Relaxed structures from a DFT study of Ti(C6H6) adsorbed on Si-terminated TiSi(210) (axes b < c < a)

They can include metastable forms and reference structures, such as a clean host or a free molecule. Learned potentials proposed many of the starting structures, and made any amorphous part.

A slab (C6H6Si32Ti33), relaxed in rev-vdW-DF2 with the first 36 atoms held:
77
Lattice="10.9641 0 0 -4.5495 8.8918 0 0 0 25" pbc="T T F"
Si -0.157 1.901 6
Si 4.657 3.206 6
Si -2.432 6.347 6
Si 2.382 7.652 6
Ti 2.087 3.151 6.142
Ti 6.984 4.295 6.142
Ti -0.188 7.597 6.142
Ti 4.709 8.741 6.142
Ti 1.447 0.019 6.636
Ti 6.344 1.162 6.636
Ti -0.828 4.465 6.636
Ti 4.069 5.608 6.636
Si 3.774 1.107 6.778
Si 8.588 2.413 6.778
Si 1.499 5.553 6.778
Si 6.313 6.859 6.778
Si 8.401 0.67 8.426
Si 2.251 1.975 8.426
Si 6.126 5.116 8.426
Si -0.024 6.421 8.426
Ti -0.319 1.92 8.568
Ti 4.578 3.064 8.568
Ti -2.594 6.366 8.568
Ti 2.303 7.51 8.568
Ti 7.73 3.234 9.062
Ti 1.663 4.377 9.062
Ti 5.455 7.68 9.062
Ti -0.612 8.823 9.062
Si 6.182 1.181 9.204
Si -0.907 4.322 9.204
Si 3.907 5.627 9.204
Si -3.182 8.768 9.204
Si -0.155 0.744 10.852
Si 3.72 3.885 10.852
Si -2.43 5.19 10.852
Si 1.445 8.331 10.852
Ti 8.23 0.726 10.984
Ti 2.168 1.821 11.043
Ti 5.963 5.108 11.039
Ti -0.103 6.271 11.046
Ti 5.328 2.001 11.512
Ti -0.752 3.149 11.504
Ti 3.041 6.426 11.509
Ti -3.01 7.586 11.521
Si 1.515 4.344 11.627
Si 5.38 7.545 11.564
Si -0.758 8.795 11.627
Si 7.633 3.128 11.697
Si 3.83 8.347 13.164
Ti -0.283 0.621 13.371
Ti 3.585 3.936 13.364
Ti -2.495 5.11 13.365
Ti 1.292 8.373 13.383
Si 1.297 2.729 13.527
Si -0.98 7.181 13.546
Si 6.186 3.928 13.564
Ti 2.922 0.825 13.767
Ti 0.672 5.285 13.766
Ti 5.545 6.383 13.76
Ti 7.896 1.817 13.936
Si -0.936 3.244 14.14
Si 5.189 1.862 14.17
Si -3.254 7.646 14.224
Si 2.985 6.349 14.279
Ti 4.335 8.445 15.544
H 7.593 2.321 16.148
C 8.04 1.349 16.445
H 6.094 0.385 16.765
H -0.924 2.222 16.793
C 7.165 0.316 16.961
C 9.414 1.344 16.951
C 3.155 8.056 17.527
C 9.921 0.212 17.579
C 4.574 7.93 17.736
H 0.015 0.179 17.845
H 2.5 7.22 17.775
H 4.987 7.029 18.183

A slab (C6H6Si32Ti33), relaxed in rev-vdW-DF2 with the first 36 atoms held:
77
Lattice="10.9641 0 0 -4.5495 8.8918 0 0 0 25" pbc="T T F"
Si -0.157 1.901 6
Si 4.657 3.206 6
Si -2.432 6.347 6
Si 2.382 7.652 6
Ti 2.087 3.151 6.142
Ti 6.984 4.295 6.142
Ti -0.188 7.597 6.142
Ti 4.709 8.741 6.142
Ti 1.447 0.019 6.636
Ti 6.344 1.162 6.636
Ti -0.828 4.465 6.636
Ti 4.069 5.608 6.636
Si 3.774 1.107 6.778
Si 8.588 2.413 6.778
Si 1.499 5.553 6.778
Si 6.313 6.859 6.778
Si 8.401 0.67 8.426
Si 2.251 1.975 8.426
Si 6.126 5.116 8.426
Si -0.024 6.421 8.426
Ti -0.319 1.92 8.568
Ti 4.578 3.064 8.568
Ti -2.594 6.366 8.568
Ti 2.303 7.51 8.568
Ti 7.73 3.234 9.062
Ti 1.663 4.377 9.062
Ti 5.455 7.68 9.062
Ti -0.612 8.823 9.062
Si 6.182 1.181 9.204
Si -0.907 4.322 9.204
Si 3.907 5.627 9.204
Si -3.182 8.768 9.204
Si -0.155 0.744 10.852
Si 3.72 3.885 10.852
Si -2.43 5.19 10.852
Si 1.445 8.331 10.852
Ti 8.228 0.705 11.014
Ti 2.172 1.827 11.042
Ti -0.102 6.266 11.032
Ti 5.957 5.126 11.055
Ti 5.326 1.999 11.523
Ti -0.74 3.148 11.507
Ti 3.052 6.439 11.53
Ti -3.025 7.585 11.503
Si 1.527 4.351 11.636
Si 5.366 7.567 11.613
Si -0.768 8.796 11.615
Si 7.628 3.127 11.666
Ti 1.267 8.313 13.294
Si 3.865 8.373 13.335
Ti -0.237 0.647 13.355
Ti 3.593 3.932 13.378
Ti -2.501 5.085 13.356
Si 1.323 2.726 13.522
Si -1.006 7.155 13.498
Si 6.179 3.91 13.567
Ti 2.947 0.809 13.781
Ti 0.667 5.296 13.777
Ti 5.564 6.356 13.778
Ti 7.896 1.901 13.891
Si 5.267 1.77 14.22
Si -0.901 3.236 14.162
Si -3.234 7.639 14.194
Si 2.969 6.327 14.28
Ti 2.707 8.733 15.603
H 8.268 2.693 16.371
H 10.064 0.924 16.502
C 8.005 1.658 16.62
C 9.052 0.686 16.837
H 5.955 2.143 17.236
C 6.733 1.379 17.258
C 4.212 8.308 17.343
H 4.997 7.551 17.381
C 2.87 7.955 17.711
C 6.454 0.114 17.783
H 2.646 6.963 18.098
H 0.901 8.789 18.153

A slab (C6H6Si32Ti33), relaxed in rev-vdW-DF2 with the first 36 atoms held:
77
Lattice="10.9641 0 0 -4.5495 8.8918 0 0 0 25" pbc="T T F"
Si -0.157 1.901 6
Si 4.657 3.206 6
Si -2.432 6.347 6
Si 2.382 7.652 6
Ti 2.087 3.151 6.142
Ti 6.984 4.295 6.142
Ti -0.188 7.597 6.142
Ti 4.709 8.741 6.142
Ti 1.447 0.019 6.636
Ti 6.344 1.162 6.636
Ti -0.828 4.465 6.636
Ti 4.069 5.608 6.636
Si 3.774 1.107 6.778
Si 8.588 2.413 6.778
Si 1.499 5.553 6.778
Si 6.313 6.859 6.778
Si 8.401 0.67 8.426
Si 2.251 1.975 8.426
Si 6.126 5.116 8.426
Si -0.024 6.421 8.426
Ti -0.319 1.92 8.568
Ti 4.578 3.064 8.568
Ti -2.594 6.366 8.568
Ti 2.303 7.51 8.568
Ti 7.73 3.234 9.062
Ti 1.663 4.377 9.062
Ti 5.455 7.68 9.062
Ti -0.612 8.823 9.062
Si 6.182 1.181 9.204
Si -0.907 4.322 9.204
Si 3.907 5.627 9.204
Si -3.182 8.768 9.204
Si -0.155 0.744 10.852
Si 3.72 3.885 10.852
Si -2.43 5.19 10.852
Si 1.445 8.331 10.852
Ti 8.228 0.704 11.015
Ti 2.171 1.827 11.041
Ti -0.103 6.266 11.032
Ti 5.957 5.127 11.055
Ti 5.325 1.999 11.523
Ti -0.74 3.148 11.507
Ti 3.052 6.44 11.531
Ti -3.026 7.585 11.503
Si 1.526 4.351 11.636
Si 5.365 7.568 11.614
Si -0.769 8.797 11.614
Si 7.627 3.127 11.666
Ti 1.265 8.313 13.292
Si 3.865 8.375 13.342
Ti -0.237 0.648 13.355
Ti 3.593 3.934 13.378
Ti -2.502 5.085 13.356
Si 1.323 2.727 13.522
Si -1.007 7.155 13.497
Si 6.178 3.911 13.566
Ti 2.946 0.809 13.78
Ti 0.667 5.297 13.777
Ti 5.564 6.356 13.778
Ti 7.894 1.904 13.893
Si 5.265 1.771 14.217
Si -0.901 3.236 14.162
Si -3.234 7.639 14.194
Si 2.969 6.331 14.281
Ti 2.684 8.746 15.604
H 8.243 2.71 16.355
H 10.036 0.941 16.516
C 7.977 1.678 16.61
C 9.021 0.707 16.844
C 6.699 1.406 17.241
H 5.923 2.172 17.206
H 4.957 7.575 17.409
C 4.175 8.333 17.36
C 2.83 7.986 17.72
C 6.414 0.148 17.776
H 2.6 6.998 18.113
H 0.859 8.827 18.14

A slab (C6H6Si32Ti33), relaxed in rev-vdW-DF2 with the first 36 atoms held:
77
Lattice="10.9641 0 0 -4.5495 8.8918 0 0 0 25" pbc="T T F"
Si -0.157 1.901 6
Si 4.657 3.206 6
Si -2.432 6.347 6
Si 2.382 7.652 6
Ti 2.087 3.151 6.142
Ti 6.984 4.295 6.142
Ti -0.188 7.597 6.142
Ti 4.709 8.741 6.142
Ti 1.447 0.019 6.636
Ti 6.344 1.162 6.636
Ti -0.828 4.465 6.636
Ti 4.069 5.608 6.636
Si 3.774 1.107 6.778
Si 8.588 2.413 6.778
Si 1.499 5.553 6.778
Si 6.313 6.859 6.778
Si 8.401 0.67 8.426
Si 2.251 1.975 8.426
Si 6.126 5.116 8.426
Si -0.024 6.421 8.426
Ti -0.319 1.92 8.568
Ti 4.578 3.064 8.568
Ti -2.594 6.366 8.568
Ti 2.303 7.51 8.568
Ti 7.73 3.234 9.062
Ti 1.663 4.377 9.062
Ti 5.455 7.68 9.062
Ti -0.612 8.823 9.062
Si 6.182 1.181 9.204
Si -0.907 4.322 9.204
Si 3.907 5.627 9.204
Si -3.182 8.768 9.204
Si -0.155 0.744 10.852
Si 3.72 3.885 10.852
Si -2.43 5.19 10.852
Si 1.445 8.331 10.852
Ti 8.238 0.661 11.039
Ti 2.172 1.825 11.046
Ti 5.956 5.171 10.984
Ti -0.107 6.267 11.043
Ti 5.316 1.98 11.51
Ti -0.735 3.14 11.521
Ti 3.053 6.447 11.513
Ti -3.026 7.595 11.503
Si 7.655 3.099 11.563
Si 1.517 4.349 11.627
Si -0.759 8.79 11.628
Si 5.359 7.574 11.697
Si 6.106 3.902 13.165
Ti -0.22 0.664 13.365
Ti 3.568 3.926 13.383
Ti -2.556 5.068 13.37
Ti 1.312 8.382 13.364
Si 1.296 2.735 13.546
Si -0.976 7.176 13.528
Si 3.913 8.372 13.565
Ti 2.949 0.84 13.767
Ti 7.823 1.935 13.758
Ti 0.649 5.271 13.768
Ti 5.624 6.262 13.938
Si -3.209 7.691 14.137
Si -0.979 3.201 14.225
Si 2.917 6.306 14.174
Si 5.264 1.904 14.28
Ti 6.634 3.998 15.54
H 5.31 6.748 16.154
C 5.776 5.783 16.446
H 3.848 4.79 16.794
H -3.201 6.69 16.775
C 7.155 5.801 16.94
C 4.923 4.738 16.975
C 5.486 3.598 17.542
C 7.688 4.679 17.561
C 6.91 3.492 17.729
H 4.848 2.753 17.803
H -2.215 4.663 17.815
H 7.343 2.599 18.174

A slab (C6H6Si32Ti33), relaxed in rev-vdW-DF2 with the first 36 atoms held:
77
Lattice="10.9641 0 0 -4.5495 8.8918 0 0 0 25" pbc="T T F"
Si -0.157 1.901 6
Si 4.657 3.206 6
Si -2.432 6.347 6
Si 2.382 7.652 6
Ti 2.087 3.151 6.142
Ti 6.984 4.295 6.142
Ti -0.188 7.597 6.142
Ti 4.709 8.741 6.142
Ti 1.447 0.019 6.636
Ti 6.344 1.162 6.636
Ti -0.828 4.465 6.636
Ti 4.069 5.608 6.636
Si 3.774 1.107 6.778
Si 8.588 2.413 6.778
Si 1.499 5.553 6.778
Si 6.313 6.859 6.778
Si 8.401 0.67 8.426
Si 2.251 1.975 8.426
Si 6.126 5.116 8.426
Si -0.024 6.421 8.426
Ti -0.319 1.92 8.568
Ti 4.578 3.064 8.568
Ti -2.594 6.366 8.568
Ti 2.303 7.51 8.568
Ti 7.73 3.234 9.062
Ti 1.663 4.377 9.062
Ti 5.455 7.68 9.062
Ti -0.612 8.823 9.062
Si 6.182 1.181 9.204
Si -0.907 4.322 9.204
Si 3.907 5.627 9.204
Si -3.182 8.768 9.204
Si -0.155 0.744 10.852
Si 3.72 3.885 10.852
Si -2.43 5.19 10.852
Si 1.445 8.331 10.852
Ti 2.172 1.82 11.032
Ti 5.953 5.151 11.014
Ti -0.103 6.273 11.041
Ti 8.232 0.681 11.055
Ti 5.326 1.993 11.531
Ti -0.751 3.139 11.503
Ti 3.051 6.445 11.522
Ti -3.015 7.594 11.507
Si 7.64 3.121 11.613
Si 1.506 4.351 11.615
Si -0.748 8.797 11.636
Si 5.352 7.573 11.666
Ti 3.541 3.867 13.294
Si 6.139 3.929 13.336
Ti -0.228 0.64 13.356
Ti -2.513 5.094 13.355
Ti 1.318 8.379 13.378
Si 1.268 2.709 13.497
Si -0.953 7.173 13.522
Si 3.903 8.357 13.566
Ti 2.942 0.851 13.777
Ti 7.839 1.911 13.778
Ti 0.671 5.256 13.78
Ti 5.62 6.349 13.891
Si -0.96 3.194 14.194
Si 2.99 6.218 14.217
Si -3.176 7.683 14.161
Si 5.244 1.884 14.281
Ti 4.979 4.294 15.603
H 5.958 7.162 16.352
H 7.775 5.417 16.498
C 5.707 6.125 16.608
C 6.765 5.167 16.832
C 4.437 5.835 17.248
H 3.65 6.589 17.219
C 6.489 3.897 17.346
H 7.282 3.149 17.386
C 5.152 3.531 17.716
C 4.174 4.571 17.782
H 4.939 2.539 18.109
H 3.174 4.345 18.154
